Relaxed crystal structures

ZrTi2O6 (P1), relaxed in HSE06:
{"group": "P1", "cell": {"a": 4.696, "b": 5.54, "c": 14.974, "alpha": 89.98, "beta": 88.94, "gamma": 89.87}, "sites": [["Zr", "1a", 0, 0, 0], ["Zr", "1a", 0.0103, 0.9814, 0.3283], ["Zr", "1a", 0.4961, 0.1201, 0.5031], ["Zr", "1a", 0.9832, 0.6069, 0.8328], ["Ti", "1a", 0.4808, 0.4923, 0.6633], ["Ti", "1a", 0.5022, 0.4802, 0.3315], ["Ti", "1a", 0.4992, 0.4765, 1.0012], ["Ti", "1a", 0.4844, 0.1308, 0.83], ["Ti", "1a", 0.512, 0.1229, 0.167], ["Ti", "1a", 0.9882, 0.6273, 0.5002], ["Ti", "1a", 1.007, 0.6113, 0.1639], ["Ti", "1a", 0.9854, 0.9886, 0.6696], ["O", "1a", 0.1883, 0.9189, 0.5611], ["O", "1a", 0.2066, 0.6936, 0.717], ["O", "1a", 0.2307, 0.6788, 0.0558], ["O", "1a", 0.2281, 0.9142, 0.8844], ["O", "1a", 0.2489, 0.9093, 0.2154], ["O", "1a", 0.2465, 0.6846, 0.3926], ["O", "1a", 0.2324, 0.1949, 0.7267], ["O", "1a", 0.2737, 0.4212, 0.2236], ["O", "1a", 0.2582, 0.4281, 0.5575], ["O", "1a", 0.2644, 0.4017, 0.9001], ["O", "1a", 0.2905, 0.2021, 0.3873], ["O", "1a", 0.3078, 0.1908, 0.0611], ["O", "1a", 0.6717, 0.4226, 0.7717], ["O", "1a", 0.7147, 0.1953, 0.2724], ["O", "1a", 0.7198, 0.2049, 0.9318], ["O", "1a", 0.7155, 0.1947, 0.6171], ["O", "1a", 0.7416, 0.4223, 0.4409], ["O", "1a", 0.7535, 0.41, 0.1046], ["O", "1a", 0.7433, 0.6886, 0.6068], ["O", "1a", 0.7552, 0.6947, 0.9483], ["O", "1a", 0.7501, 0.9243, 0.7758], ["O", "1a", 0.7794, 0.9129, 0.1167], ["O", "1a", 0.782, 0.6727, 0.2734], ["O", "1a", 0.7855, 0.9029, 0.4429]]}

Sr4Zr3TiO12 (P-1), relaxed in HSE06:
{"group": "P-1", "cell": {"a": 5.72, "b": 5.729, "c": 8.116, "alpha": 89.99, "beta": 89.97, "gamma": 89.95}, "sites": [["Sr", "2i", 0.0022, 0.4814, 0.7417], ["Sr", "2i", 0.4977, 0.9786, 0.7424], ["Zr", "1a", 0, 0, 0], ["Zr", "1b", 0, 0, 0.5], ["Zr", "1e", 0.5, 0.5, 0], ["Ti", "1h", 0.5, 0.5, 0.5], ["O", "2i", 0.0626, 0.9853, 0.2512], ["O", "2i", 0.2035, 0.7029, 0.9668], ["O", "2i", 0.2426, 0.7271, 0.5303], ["O", "2i", 0.2728, 0.242, 0.5282], ["O", "2i", 0.2973, 0.2034, 0.9698], ["O", "2i", 0.4432, 0.4915, 0.2594]]}

Pb4Zr3TiO12 (P1), relaxed in HSE06:
{"group": "P1", "cell": {"a": 5.792, "b": 5.85, "c": 8.328, "alpha": 88.99, "beta": 90.06, "gamma": 90.09}, "sites": [["Pb", "1a", 0.002, 0.548, 0.772], ["Pb", "1a", 1.003, 0.5437, 0.2858], ["Pb", "1a", 0.5109, 0.0566, 0.7673], ["Pb", "1a", 0.5105, 0.0606, 0.283], ["Zr", "1a", 0.0086, 0.0008, -0.0011], ["Zr", "1a", 0.0095, 0.0082, 0.4991], ["Zr", "1a", 0.5065, 0.5038, 0.0049], ["Ti", "1a", 0.5061, 0.5127, 0.5044], ["O", "1a", 0.0001, 0.9623, 0.2423], ["O", "1a", 1.0176, -0.0347, 0.7374], ["O", "1a", 0.2358, 0.7171, 0.9782], ["O", "1a", 0.7567, 0.2404, -0.0347], ["O", "1a", 0.2611, 0.7191, 0.4771], ["O", "1a", 0.7439, 0.2316, 0.4825], ["O", "1a", 0.2711, 0.2365, 0.4758], ["O", "1a", 0.7601, 0.7145, 0.4839], ["O", "1a", 0.279, 0.2211, 0.9745], ["O", "1a", 0.758, 0.7381, -0.0341], ["O", "1a", 0.5183, 0.4687, 0.2437], ["O", "1a", 0.5016, 0.473, 0.7219]]}

CaZrTi2O7 (P-1), relaxed in HSE06:
{"group": "P-1", "cell": {"a": 7.198, "b": 7.219, "c": 11.324, "alpha": 80.99, "beta": 80.86, "gamma": 60.65}, "sites": [["Ca", "2i", -0.0011, 0.2556, 0.4899], ["Ca", "2i", 0.253, -0.0007, 0.9996], ["Zr", "2i", 0.2552, 0.4987, 0.9754], ["Zr", "2i", 0.4982, 0.2559, 0.4737], ["Ti", "2i", 0.0813, 0.9791, 0.7531], ["Ti", "2i", 0.1299, 0.3718, 0.7466], ["Ti", "2i", 0.3534, 0.1409, 0.2487], ["Ti", "2i", 0.3733, 0.6316, 0.2516], ["O", "2i", 0.0398, 0.3813, 0.9175], ["O", "2i", 0.0677, 0.7219, 0.2848], ["O", "2i", 0.0769, 0.34, 0.282], ["O", "2i", 0.1102, 0.8275, 0.901], ["O", "2i", 0.1637, 0.8942, 0.6043], ["O", "2i", 0.2112, 0.3756, 0.5718], ["O", "2i", 0.2439, 0.9455, 0.2228], ["O", "2i", 0.2962, 0.0569, 0.7778], ["O", "2i", 0.3405, 0.4234, 0.7924], ["O", "2i", 0.3786, 0.6175, 0.0827], ["O", "2i", 0.3794, 0.2049, 0.0748], ["O", "2i", 0.3799, 0.6243, 0.4203], ["O", "2i", 0.3828, 0.0369, 0.4156], ["O", "2i", 0.443, 0.3367, 0.2913]]}

Ca2ZrTiSi2O10 (P-1), relaxed in HSE06:
{"group": "P-1", "cell": {"a": 5.428, "b": 5.575, "c": 7.254, "alpha": 104.29, "beta": 103.01, "gamma": 106.06}, "sites": [["Ca", "2i", 0.3349, 0.6687, 0.7076], ["Zr", "1a", 0, 0, 0], ["Ti", "1b", 0, 0, 0.5], ["Si", "2i", 0.3243, 0.6858, 0.2565], ["O", "2i", 0.086, 0.9311, 0.7382], ["O", "2i", 0.0997, 0.6849, 0.3763], ["O", "2i", 0.2704, 0.3901, 0.1128], ["O", "2i", 0.3212, 0.8871, 0.1284], ["O", "2i", 0.3855, 0.2405, 0.5723]]}

Ca4Zr3TiO12 (P-1), relaxed in HSE06:
{"group": "P-1", "cell": {"a": 5.518, "b": 5.682, "c": 7.917, "alpha": 90.49, "beta": 89.93, "gamma": 89.99}, "sites": [["Ca", "2i", 0.0125, 0.4545, 0.7407], ["Ca", "2i", 0.4886, 0.948, 0.7421], ["Zr", "1a", 0, 0, 0], ["Zr", "1b", 0, 0, 0.5], ["Zr", "1e", 0.5, 0.5, 0], ["Ti", "1h", 0.5, 0.5, 0.5], ["O", "2i", 0.1021, 0.9619, 0.2511], ["O", "2i", 0.1941, 0.6958, 0.9427], ["O", "2i", 0.2163, 0.702, 0.5485], ["O", "2i", 0.3001, 0.2172, 0.5485], ["O", "2i", 0.307, 0.1959, 0.9458], ["O", "2i", 0.4055, 0.4673, 0.2599]]}

ZrTi2O6 (Pbcn), relaxed in HSE06:
{"group": "Pbcn", "cell": {"a": 14.179, "b": 5.321, "c": 4.985}, "sites": [["Zr", "4c", 0, 0.2327, 0.75], ["Ti", "8d", 0.1688, 0.3171, 0.3185], ["O", "8d", 0.0809, 0.0882, 0.4345], ["O", "8d", 0.0872, 0.4283, 0.0286], ["O", "8d", 0.2612, 0.1277, 0.1509]]}
